Relaxed point defects in Na2SiO3 (Cmc21)

Each is one defect in a periodic cell, named by the atoms that it adds and removes. Nearby atoms may have rearranged, and its site needn't be the most stable one. Unless it was free, the lattice is the bulk crystal's, which may come from another functional.

One interstitial He atom (HeNa8O12Si4), relaxed in r2SCAN with the lattice free:
25
Lattice="-0.0096 -6.0765 -0.0049 -5.2622 9.1026 -4.7729 10.5495 -18.2129 -0.0417" pbc="T T T"
Na 3.501 -7.123 -4.78
Na 1.686 -4.075 -4.771
Na -3.562 5.022 -4.765
Si 5.217 -10.146 -4.603
Si -0.024 -1.023 -4.588
He -3.086 3.051 -3.699
O 5.248 -9.679 -2.982
O -0.051 -0.59 -2.961
O 3.838 -7.435 -2.466
O 1.324 -4.402 -2.459
Na 6.975 -17.283 -2.389
O 6.557 -13.436 -2.45
Na 3.485 -11.226 -2.4
Na 1.683 -8.203 -2.392
O -1.399 1.69 -2.45
Na -1.776 -2.088 -2.333
Si 5.213 -14.271 -2.206
Si -0.046 -5.185 -2.188
O 5.227 -14.716 -0.584
O -0.05 -5.629 -0.565
O 9.094 -20.013 -0.077
O 6.605 -16.979 -0.077
O 3.882 -10.919 -0.113
O 1.259 -7.939 -0.092
Na 3.497 -7.159 -0.032
